Relaxed point defects in Sn3O4 (Pbcn)

Each is one defect in a periodic cell, named by the atoms that it adds and removes. Nearby atoms may have rearranged, and its site needn't be the most stable one. Unless it was free, the lattice is the bulk crystal's, which may come from another functional.

O in place of one Sn atom (O65Sn47, charge +2), loosely relaxed in r2SCAN+rVV10:
112
Lattice="9.713 -5.746 0 -9.713 -5.746 0 0 0 -16.0548" pbc="T T T"
Sn 2.521 -9.965 -14.562
Sn 0.008 -7.144 -14.562
Sn 4.917 -7.133 -14.628
Sn -2.373 -4.289 -14.618
Sn 2.475 -4.286 -14.558
Sn 0.08 -1.397 -14.596
Sn -2.326 -9.956 -14.541
Sn -4.822 -7.148 -14.544
O 1.539 -8.27 -13.764
O -8.709 -5.409 -13.804
O 0.941 -5.436 -13.783
O 5.895 -5.433 -13.807
O -3.314 -2.58 -13.814
O 1.565 -2.561 -13.756
O -3.333 -8.31 -13.686
O -3.846 -5.453 -13.736
O -1.283 -3.917 -12.856
O 3.88 -6.773 -12.837
O -5.907 -6.742 -12.782
O -6.154 -3.856 -12.774
O 3.565 -3.917 -12.764
O -0.998 -1.007 -12.822
O -1.279 -9.6 -12.712
O -0.955 -6.867 -12.692
Sn 0.084 -10.906 -11.967
Sn 4.947 -5.192 -11.991
Sn -2.321 -2.331 -12.014
Sn -2.378 -8.032 -11.867
Sn 2.462 -7.952 -11.933
Sn -4.831 -5.151 -11.929
Sn 0.032 -5.205 -11.901
Sn 2.511 -2.308 -11.911
O 1.287 -9.492 -11.121
O -3.677 -6.715 -11.069
O 6.185 -6.683 -11.14
O 1.571 -6.335 -11.072
O 6.235 -3.862 -11.064
O -3.575 -3.779 -11.07
O 1.205 -3.701 -11.076
O 1.286 -0.888 -11.09
O 3.464 -8.406 -10.183
O -1.008 -5.513 -10.244
O -1.419 -2.589 -10.175
O 4.11 -5.569 -10.142
O -5.762 -5.529 -10.108
O 8.86 -5.47 -10.148
O 3.47 -2.737 -10.129
Sn 2.276 -4.777 -9.611
O -2.071 -8.346 -9.461
Sn 5.065 -7.359 -9.47
Sn 2.391 -10.054 -9.398
Sn -4.787 -7.27 -9.373
Sn -2.331 -4.34 -9.398
Sn 0.147 -1.483 -9.405
Sn 7.123 -4.716 -9.341
O -1.378 -7.781 -8.322
Sn -0.035 -10.09 -6.767
Sn -2.703 -7.28 -6.799
Sn 4.709 -4.425 -6.764
Sn 0.03 -4.305 -6.789
Sn -7.244 -7.152 -6.705
Sn 2.433 -7.223 -6.745
Sn -4.919 -4.231 -6.702
Sn -2.399 -1.451 -6.685
O -3.497 -8.943 -5.975
O 0.929 -6.02 -5.99
O 1.418 -8.872 -5.924
O -8.745 -5.998 -5.886
O 5.784 -6.026 -5.916
O -3.907 -5.949 -5.922
O -3.421 -3.104 -5.865
O 1.484 -3.118 -5.937
O -1.396 -7.591 -5.205
O -1.148 -10.483 -4.988
O 3.544 -7.634 -4.984
O 3.679 -4.778 -4.96
O -6.011 -4.74 -4.961
O -1.146 -4.718 -5.048
O -6.15 -7.614 -4.939
O -1.308 -1.864 -4.924
Sn -2.46 -9.182 -4.165
Sn -0.062 -6.299 -4.205
Sn 2.385 -9.164 -4.117
Sn -4.895 -6.271 -4.076
Sn 4.84 -6.315 -4.093
Sn -2.428 -3.428 -4.088
Sn 2.415 -3.422 -4.101
Sn -0.007 -0.543 -4.091
O -3.552 -7.601 -3.324
O 1.239 -7.597 -3.315
O 1.094 -4.754 -3.31
O 5.959 -4.731 -3.272
O 1.115 -10.485 -3.24
O 6.141 -7.62 -3.212
O -3.748 -4.734 -3.242
O 1.293 -1.867 -3.232
O -1.453 -8.838 -2.4
O -1.015 -5.988 -2.402
O 3.335 -8.847 -2.31
O -5.826 -5.983 -2.262
O 3.871 -5.994 -2.297
O 8.733 -5.979 -2.29
O -1.463 -3.129 -2.29
O 3.38 -3.128 -2.289
Sn -0.002 -10.024 -1.498
Sn -2.465 -7.188 -1.544
Sn 2.334 -7.152 -1.53
Sn 0.025 -4.352 -1.529
Sn -4.862 -4.255 -1.483
Sn 4.876 -4.317 -1.483
Sn -2.439 -1.444 -1.464
Sn 2.396 -1.445 -1.464

O in place of one Sn atom (O65Sn47, charge -2), loosely relaxed in r2SCAN+rVV10:
112
Lattice="9.713 -5.746 0 -9.713 -5.746 0 0 0 -16.0548" pbc="T T T"
Sn 4.874 -7.202 -14.679
Sn -2.431 -4.37 -14.675
Sn -4.841 -7.268 -14.573
Sn -0.026 -7.234 -14.635
Sn 2.433 -4.366 -14.625
Sn -7.244 -4.332 -14.6
Sn 0.005 -1.481 -14.624
Sn -2.357 -10.022 -14.535
O 0.893 -5.514 -13.867
O -3.362 -2.654 -13.872
O 1.493 -8.368 -13.82
O -8.771 -5.502 -13.821
O -3.908 -5.535 -13.8
O 5.847 -5.51 -13.844
O 1.513 -2.643 -13.82
O -3.353 -8.387 -13.678
O -5.989 -6.819 -12.86
O 3.818 -6.847 -12.903
O -1.315 -3.974 -12.945
O -1.083 -1.087 -12.86
O -1.024 -6.938 -12.804
O 3.526 -3.994 -12.842
O -6.187 -3.932 -12.837
O -1.306 -9.686 -12.727
Sn 0.026 -11.011 -11.972
Sn 2.416 -8.044 -11.986
Sn -4.887 -5.256 -11.978
Sn -0.034 -5.304 -11.975
Sn 4.888 -5.276 -12.023
Sn -2.394 -2.433 -12.041
Sn 2.447 -2.409 -11.967
Sn -2.372 -8.102 -11.821
O 1.266 -9.606 -11.175
O 6.088 -6.799 -11.19
O 1.489 -6.452 -11.165
O -3.619 -3.896 -11.165
O 1.14 -3.818 -11.174
O -3.772 -6.825 -11.12
O 6.17 -3.97 -11.131
O 1.2 -1.017 -11.144
O -1.141 -5.601 -10.374
O 3.419 -8.455 -10.235
O -5.876 -5.589 -10.199
O 4.026 -5.62 -10.199
O 8.799 -5.614 -10.177
O 3.356 -2.813 -10.199
O -1.475 -2.698 -10.228
O -1.75 -8.595 -9.82
Sn 2.177 -4.856 -9.616
Sn 2.355 -10.083 -9.416
Sn 4.977 -7.359 -9.441
Sn -4.921 -7.338 -9.378
Sn 7.119 -4.705 -9.375
Sn -2.432 -4.458 -9.416
Sn 0.079 -1.607 -9.423
O -1.144 -7.973 -8.62
Sn -0.033 -10.051 -6.757
Sn -2.27 -6.98 -6.804
Sn -7.264 -7.131 -6.679
Sn 2.416 -7.147 -6.71
Sn 7.326 -7.13 -6.682
Sn -0.036 -4.275 -6.716
Sn -4.884 -4.238 -6.687
Sn 4.866 -4.198 -6.71
O -3.305 -8.757 -5.971
O 1.417 -8.806 -5.87
O -3.957 -5.921 -5.882
O 5.829 -5.918 -5.885
O 1.459 -3.07 -5.864
O -8.698 -5.942 -5.806
O 0.996 -5.912 -5.844
O -3.404 -3.043 -5.836
O -1.114 -10.414 -4.915
O -6.168 -7.535 -4.895
O -1.245 -7.535 -4.923
O 3.525 -7.508 -4.924
O -5.997 -4.631 -4.889
O -1.095 -4.631 -4.877
O 3.757 -4.634 -4.912
O -1.306 -1.776 -4.882
Sn -2.41 -9.058 -4.134
Sn 2.399 -9.077 -4.071
Sn -4.858 -6.202 -4.081
Sn 0.008 -6.209 -4.057
Sn 4.865 -6.204 -4.089
Sn -2.425 -3.338 -4.053
Sn 2.426 -3.346 -4.065
Sn 0.008 -0.46 -4.049
O 1.139 -10.408 -3.171
O -3.557 -7.532 -3.234
O 1.292 -7.533 -3.178
O 6.143 -7.531 -3.194
O -3.711 -4.665 -3.188
O 1.158 -4.677 -3.172
O 6.011 -4.644 -3.244
O 1.285 -1.806 -3.173
O -1.478 -8.788 -2.279
O 3.389 -8.78 -2.266
O -5.804 -5.92 -2.253
O 3.923 -5.907 -2.266
O 3.399 -3.048 -2.254
O -0.958 -5.912 -2.242
O 8.76 -5.912 -2.236
O -1.475 -3.039 -2.237
Sn -2.465 -7.108 -1.463
Sn 4.923 -4.214 -1.471
Sn 0.011 -9.949 -1.436
Sn -7.292 -7.108 -1.434
Sn 2.43 -7.085 -1.441
Sn 7.261 -7.09 -1.438
Sn -4.839 -4.219 -1.446
Sn 0.023 -4.223 -1.428

O in place of one Sn atom (O65Sn47, charge -4), loosely relaxed in r2SCAN+rVV10:
112
Lattice="9.713 -5.746 0 -9.713 -5.746 0 0 0 -16.0548" pbc="T T T"
Sn 4.851 -7.268 -14.704
Sn -2.425 -4.413 -14.688
Sn 2.408 -4.417 -14.656
Sn 7.287 -4.325 -14.652
Sn -0.018 -1.513 -14.656
Sn -4.871 -7.277 -14.625
Sn -0.052 -7.287 -14.647
Sn -7.254 -4.363 -14.62
O -3.938 -5.554 -13.851
O 0.861 -5.551 -13.906
O 5.8 -5.561 -13.91
O -8.78 -5.546 -13.866
O -3.367 -2.697 -13.91
O 1.493 -2.683 -13.878
O -3.376 -8.42 -13.784
O 1.478 -8.407 -13.839
O 3.758 -6.884 -12.964
O -1.315 -3.997 -12.963
O -1.314 -9.73 -12.91
O -6.024 -6.856 -12.92
O -1.077 -6.935 -12.855
O -6.191 -3.97 -12.869
O 3.493 -4.039 -12.888
O -1.125 -1.109 -12.916
Sn 4.851 -5.338 -12.063
Sn -2.408 -2.46 -12.064
Sn -0.02 -11.016 -12.027
Sn 2.404 -8.103 -11.984
Sn -4.9 -5.305 -12
Sn -0.059 -5.35 -11.992
Sn 2.422 -2.445 -12.009
Sn -2.383 -8.196 -11.894
O 5.981 -6.908 -11.266
O 1.217 -9.623 -11.223
O -3.78 -6.892 -11.22
O 1.477 -6.486 -11.216
O -3.567 -3.982 -11.228
O 6.124 -4.045 -11.222
O 1.127 -3.858 -11.234
O 1.133 -1.068 -11.241
O 3.413 -8.543 -10.251
O -1.04 -5.538 -10.29
O 3.968 -5.669 -10.244
O -5.837 -5.619 -10.24
O 8.742 -5.628 -10.245
O 3.327 -2.835 -10.242
O -1.505 -2.683 -10.238
O -1.565 -8.533 -10.114
Sn 2.129 -4.894 -9.66
Sn 4.929 -7.372 -9.456
Sn -4.937 -7.338 -9.461
Sn 0.068 -1.559 -9.465
Sn 2.178 -10.091 -9.36
Sn -2.448 -4.454 -9.439
Sn 7.245 -4.421 -9.39
O 1.369 -8.518 -8.14
Sn 2.369 -7.19 -6.88
Sn 0.054 -9.76 -6.811
Sn -7.29 -7.053 -6.706
Sn -2.429 -7.106 -6.702
Sn 7.334 -7.025 -6.65
Sn 4.785 -4.252 -6.666
Sn -0.038 -4.217 -6.709
Sn -4.898 -4.145 -6.64
O 0.894 -5.931 -5.934
O -8.716 -5.812 -5.863
O 1.457 -3.023 -5.862
O -3.458 -8.753 -5.817
O -3.905 -5.863 -5.849
O 5.842 -5.873 -5.785
O -3.371 -2.993 -5.826
O 1.347 -8.652 -5.611
O -6.181 -7.463 -4.885
O -1.375 -7.461 -4.85
O -1.105 -4.599 -4.88
O -1.283 -1.716 -4.866
O -1.138 -10.342 -4.824
O 3.612 -7.549 -4.811
O -5.986 -4.602 -4.847
O 3.741 -4.602 -4.826
Sn -4.855 -6.166 -4.053
Sn 0.024 -6.202 -4.088
Sn 2.416 -3.276 -4.061
Sn 0.022 -0.353 -4.073
Sn -2.458 -9.062 -4.039
Sn 2.447 -9.007 -3.974
Sn 4.836 -6.191 -4.01
Sn -2.406 -3.286 -4.039
O -3.605 -7.517 -3.156
O -3.703 -4.624 -3.172
O 1.137 -4.626 -3.214
O 1.278 -1.73 -3.199
O 1.183 -10.376 -3.096
O 1.295 -7.465 -3.085
O 6.17 -7.499 -3.141
O 5.981 -4.642 -3.127
O -0.957 -5.884 -2.264
O -1.488 -8.756 -2.214
O -5.797 -5.881 -2.223
O 3.89 -5.882 -2.173
O 8.788 -5.886 -2.209
O -1.456 -3.016 -2.218
O 3.35 -2.999 -2.226
O 3.382 -8.759 -2.132
Sn 0.01 -9.928 -1.384
Sn -2.451 -7.054 -1.431
Sn 7.294 -7.057 -1.404
Sn -7.334 -7.031 -1.444
Sn -4.81 -4.203 -1.399
Sn 0.04 -4.217 -1.447
Sn 4.855 -4.167 -1.402
Sn 2.408 -7.059 -1.336

O in place of one Sn atom (O65Sn47, charge +1, atomic moments summing to 0.8 μB), loosely relaxed in r2SCAN+rVV10:
112
Lattice="9.713 -5.746 0 -9.713 -5.746 0 0 0 -16.0548" pbc="T T T"
Sn 2.515 -9.977 -14.574
Sn 0.006 -7.15 -14.572
Sn 4.909 -7.138 -14.633
Sn -2.376 -4.289 -14.623
Sn 2.471 -4.288 -14.563
Sn 0.074 -1.409 -14.597
Sn -2.326 -9.968 -14.54
Sn -4.82 -7.156 -14.545
O 1.538 -8.277 -13.768
O -8.713 -5.418 -13.798
O 0.937 -5.44 -13.782
O 5.892 -5.441 -13.798
O -3.319 -2.581 -13.807
O -3.331 -8.318 -13.678
O -3.843 -5.46 -13.732
O 1.566 -2.564 -13.744
O -1.283 -3.918 -12.855
O -5.903 -6.752 -12.775
O 3.88 -6.781 -12.829
O -6.158 -3.867 -12.777
O 3.564 -3.924 -12.761
O -1.002 -1.014 -12.812
O -1.281 -9.609 -12.703
O -0.956 -6.873 -12.692
Sn 0.084 -10.917 -11.965
Sn 4.943 -5.198 -11.987
Sn -2.328 -2.337 -12.011
Sn -2.374 -8.04 -11.864
Sn 2.458 -7.962 -11.94
Sn -4.831 -5.157 -11.933
Sn 0.03 -5.21 -11.906
Sn 2.515 -2.319 -11.906
O 1.284 -9.501 -11.123
O -3.672 -6.719 -11.064
O 6.182 -6.685 -11.13
O 1.563 -6.35 -11.076
O 6.231 -3.866 -11.058
O -3.577 -3.786 -11.071
O 1.205 -3.708 -11.073
O 1.291 -0.896 -11.087
O 3.46 -8.412 -10.191
O -1.005 -5.51 -10.245
O -1.423 -2.591 -10.175
O 4.103 -5.572 -10.138
O -5.753 -5.532 -10.106
O 8.864 -5.477 -10.145
O 3.47 -2.734 -10.12
Sn 2.259 -4.802 -9.609
O -2.059 -8.356 -9.463
Sn 5.055 -7.365 -9.456
Sn 2.391 -10.06 -9.4
Sn -4.782 -7.275 -9.37
Sn -2.332 -4.345 -9.396
Sn 0.148 -1.496 -9.403
Sn 7.122 -4.728 -9.339
O -1.374 -7.797 -8.317
Sn -0.036 -10.091 -6.774
Sn -2.709 -7.276 -6.807
Sn 2.427 -7.221 -6.754
Sn 4.705 -4.424 -6.764
Sn 0.034 -4.292 -6.79
Sn -7.237 -7.143 -6.706
Sn -4.92 -4.216 -6.709
Sn -2.397 -1.438 -6.69
O -3.498 -8.94 -5.976
O 0.929 -6.013 -5.992
O 1.416 -8.869 -5.926
O -8.74 -5.995 -5.882
O 5.785 -6.019 -5.91
O -3.912 -5.944 -5.929
O -3.417 -3.097 -5.867
O 1.492 -3.112 -5.936
O -1.399 -7.582 -5.212
O -1.145 -4.71 -5.051
O -1.147 -10.478 -4.989
O 3.543 -7.626 -4.992
O 3.679 -4.772 -4.956
O -6.012 -4.733 -4.964
O -6.147 -7.607 -4.939
O -1.303 -1.857 -4.927
Sn -2.459 -9.175 -4.166
Sn -0.064 -6.29 -4.206
Sn 2.384 -9.156 -4.12
Sn -4.893 -6.261 -4.078
Sn 4.84 -6.31 -4.091
Sn -2.426 -3.418 -4.09
Sn 2.418 -3.414 -4.096
Sn -0.005 -0.536 -4.087
O -3.55 -7.593 -3.33
O 1.239 -7.59 -3.321
O 1.094 -4.747 -3.314
O 5.961 -4.725 -3.274
O 1.116 -10.477 -3.242
O 6.142 -7.615 -3.215
O -3.745 -4.726 -3.249
O 1.296 -1.861 -3.232
O -1.451 -8.83 -2.407
O -1.015 -5.981 -2.407
O 3.338 -8.84 -2.321
O -5.82 -5.974 -2.266
O 3.872 -5.987 -2.301
O 8.736 -5.972 -2.293
O -1.461 -3.122 -2.299
O 3.385 -3.123 -2.292
Sn -0.001 -10.016 -1.493
Sn -2.464 -7.181 -1.544
Sn 7.277 -7.184 -1.456
Sn 2.336 -7.148 -1.526
Sn 0.025 -4.341 -1.524
Sn 4.879 -4.312 -1.476
Sn -4.858 -4.242 -1.479
Sn 2.403 -1.436 -1.458

O in place of one Sn atom (O65Sn47, charge -1, atomic moments summing to 0.8 μB), loosely relaxed in r2SCAN+rVV10:
112
Lattice="9.713 -5.746 0 -9.713 -5.746 0 0 0 -16.0548" pbc="T T T"
Sn 4.879 -7.201 -14.669
Sn -2.421 -4.364 -14.662
Sn -4.845 -7.254 -14.573
Sn -0.026 -7.226 -14.624
Sn 2.437 -4.366 -14.612
Sn -7.246 -4.323 -14.596
Sn 0.011 -1.484 -14.613
Sn -2.35 -10.029 -14.531
O -3.361 -2.653 -13.855
O 1.492 -8.362 -13.81
O -8.77 -5.496 -13.819
O -3.896 -5.535 -13.786
O 0.898 -5.512 -13.847
O 5.856 -5.509 -13.831
O 1.52 -2.642 -13.807
O -3.359 -8.389 -13.684
O 3.83 -6.848 -12.886
O -1.311 -3.972 -12.922
O -1.023 -6.93 -12.784
O -5.974 -6.821 -12.844
O 3.531 -3.991 -12.827
O -6.192 -3.934 -12.825
O -1.076 -1.081 -12.847
O -1.307 -9.677 -12.71
Sn 0.035 -11.004 -11.972
Sn 2.418 -8.039 -11.98
Sn -0.024 -5.295 -11.959
Sn 4.896 -5.27 -12.017
Sn -4.884 -5.247 -11.975
Sn -2.388 -2.425 -12.033
Sn 2.454 -2.405 -11.959
Sn -2.389 -8.094 -11.847
O 1.259 -9.593 -11.161
O 6.112 -6.776 -11.169
O 1.148 -3.806 -11.151
O -3.753 -6.811 -11.106
O 1.498 -6.447 -11.148
O 6.185 -3.952 -11.109
O -3.618 -3.886 -11.15
O 1.211 -1.005 -11.139
O -1.109 -5.595 -10.339
O 3.421 -8.458 -10.23
O -5.854 -5.591 -10.182
O 4.04 -5.616 -10.19
O 8.816 -5.585 -10.162
O 3.371 -2.806 -10.187
O -1.478 -2.688 -10.209
O -1.835 -8.522 -9.701
Sn 2.185 -4.861 -9.608
Sn 2.362 -10.091 -9.419
Sn 4.98 -7.37 -9.445
Sn -4.904 -7.338 -9.383
Sn 7.101 -4.748 -9.374
Sn -2.426 -4.457 -9.418
Sn 0.094 -1.605 -9.429
O -1.193 -7.953 -8.538
Sn -2.456 -7.097 -6.795
Sn -0.012 -10.045 -6.742
Sn -7.245 -7.115 -6.682
Sn 2.435 -7.147 -6.711
Sn 7.328 -7.125 -6.681
Sn 4.807 -4.269 -6.722
Sn -4.88 -4.215 -6.693
Sn -0.001 -4.24 -6.742
O -3.377 -8.802 -5.962
O 1.435 -8.808 -5.874
O -3.921 -5.915 -5.883
O 0.968 -5.93 -5.903
O 5.823 -5.931 -5.876
O 1.484 -3.062 -5.877
O -8.709 -5.941 -5.827
O -3.398 -3.042 -5.842
O -1.301 -7.526 -5.039
O -1.114 -10.411 -4.93
O -6.15 -7.535 -4.901
O 3.541 -7.524 -4.93
O 3.739 -4.66 -4.914
O -5.985 -4.645 -4.906
O -1.112 -4.643 -4.936
O -1.296 -1.782 -4.891
Sn -2.421 -9.078 -4.136
Sn 2.41 -9.084 -4.075
Sn -4.86 -6.2 -4.068
Sn -0.014 -6.215 -4.11
Sn 4.866 -6.217 -4.073
Sn -2.416 -3.344 -4.06
Sn 2.434 -3.345 -4.064
Sn 0.011 -0.467 -4.053
O -3.543 -7.53 -3.259
O 1.142 -10.412 -3.19
O 1.276 -7.531 -3.227
O 6.152 -7.539 -3.194
O -3.714 -4.664 -3.198
O 1.141 -4.679 -3.219
O 6.003 -4.649 -3.239
O 1.299 -1.8 -3.186
O -1.453 -8.774 -2.324
O 3.378 -8.777 -2.273
O -0.969 -5.915 -2.296
O 3.91 -5.912 -2.266
O -1.458 -3.045 -2.255
O 3.403 -3.049 -2.257
O -5.801 -5.916 -2.248
O 8.76 -5.909 -2.248
Sn 0.018 -9.947 -1.452
Sn -2.453 -7.11 -1.48
Sn 2.397 -7.083 -1.462
Sn 0.032 -4.244 -1.455
Sn 4.91 -4.227 -1.458
Sn -7.292 -7.109 -1.431
Sn 7.275 -7.102 -1.436
Sn -4.838 -4.204 -1.447

O in place of one Sn atom (O65Sn47, charge -3, atomic moments summing to 0.7 μB), loosely relaxed in r2SCAN+rVV10:
112
Lattice="9.713 -5.746 0 -9.713 -5.746 0 0 0 -16.0548" pbc="T T T"
Sn -2.423 -10.024 -14.662
Sn -0.051 -7.246 -14.674
Sn 4.871 -7.215 -14.725
Sn -2.43 -4.376 -14.702
Sn 2.418 -4.383 -14.656
Sn -0.015 -1.5 -14.672
Sn -4.886 -7.26 -14.612
Sn -7.254 -4.349 -14.631
O 1.475 -8.383 -13.863
O -8.785 -5.522 -13.88
O -3.926 -5.533 -13.857
O 0.875 -5.528 -13.903
O 5.829 -5.525 -13.902
O -3.382 -2.671 -13.904
O 1.498 -2.648 -13.874
O -3.383 -8.389 -13.768
O 3.752 -6.805 -12.995
O -1.321 -3.965 -12.969
O -1.325 -9.701 -12.906
O -1.084 -6.899 -12.874
O -6.024 -6.791 -12.896
O 3.529 -3.966 -12.904
O -6.18 -3.924 -12.878
O -1.119 -1.091 -12.921
Sn -0.034 -11 -12.055
Sn 4.867 -5.276 -12.073
Sn -2.412 -2.425 -12.075
Sn 2.413 -8.038 -12.043
Sn -4.873 -5.255 -12.022
Sn -0.064 -5.317 -12.013
Sn 2.425 -2.406 -12.01
Sn -2.381 -8.153 -11.901
O 1.227 -9.596 -11.274
O 5.984 -6.859 -11.275
O 1.158 -3.849 -11.254
O -3.783 -6.835 -11.207
O 1.446 -6.487 -11.211
O 6.111 -3.977 -11.19
O -3.573 -3.933 -11.213
O 1.15 -1.014 -11.228
O 3.415 -8.492 -10.305
O 3.95 -5.632 -10.271
O 8.754 -5.575 -10.252
O -1.014 -5.497 -10.293
O -1.497 -2.642 -10.251
O -5.802 -5.551 -10.198
O 3.326 -2.76 -10.239
O -1.551 -8.486 -10.123
Sn 2.087 -4.919 -9.665
Sn 2.302 -10.127 -9.578
Sn -4.894 -7.359 -9.452
Sn 4.931 -7.32 -9.482
Sn 0.052 -1.513 -9.465
Sn -2.421 -4.419 -9.437
Sn 7.262 -4.372 -9.381
O 1.798 -9.114 -7.922
Sn 2.408 -7.234 -6.754
Sn 0.051 -9.849 -6.748
Sn -2.408 -7.135 -6.675
Sn -7.282 -7.046 -6.664
Sn 4.789 -4.258 -6.67
Sn -4.861 -4.227 -6.666
Sn -0.034 -4.232 -6.69
Sn 7.322 -7.059 -6.645
O 0.91 -5.932 -5.901
O 1.464 -3.022 -5.869
O -3.451 -8.785 -5.817
O -3.893 -5.912 -5.82
O 5.809 -5.912 -5.808
O -8.731 -5.83 -5.82
O -3.385 -3.022 -5.828
O 1.235 -8.611 -5.556
O 3.55 -7.553 -4.857
O -6.188 -7.492 -4.876
O -6.01 -4.626 -4.871
O -1.113 -4.628 -4.879
O -1.299 -1.751 -4.864
O -1.16 -10.382 -4.82
O -1.393 -7.478 -4.825
O 3.721 -4.632 -4.847
Sn 0.018 -6.234 -4.071
Sn 2.402 -3.309 -4.056
Sn -2.466 -9.083 -4.027
Sn 2.411 -9.052 -3.973
Sn -4.87 -6.19 -4.038
Sn 4.82 -6.213 -4.024
Sn -2.422 -3.325 -4.04
Sn -0.017 -0.393 -4.039
O 6.14 -7.526 -3.163
O 1.125 -4.65 -3.207
O -3.724 -4.649 -3.168
O 1.26 -1.762 -3.194
O 1.159 -10.411 -3.087
O -3.627 -7.547 -3.142
O 1.284 -7.498 -3.063
O 5.965 -4.668 -3.143
O -0.971 -5.901 -2.256
O -1.506 -8.778 -2.205
O 3.391 -8.771 -2.17
O -5.824 -5.891 -2.223
O 3.872 -5.901 -2.201
O 8.759 -5.909 -2.189
O -1.478 -3.034 -2.224
O 3.34 -3.02 -2.229
Sn -0.012 -9.944 -1.374
Sn -7.348 -7.057 -1.441
Sn -2.466 -7.069 -1.425
Sn 7.255 -7.088 -1.411
Sn -4.824 -4.221 -1.395
Sn 0.023 -4.231 -1.444
Sn 4.843 -4.191 -1.411
Sn 2.411 -7.084 -1.337
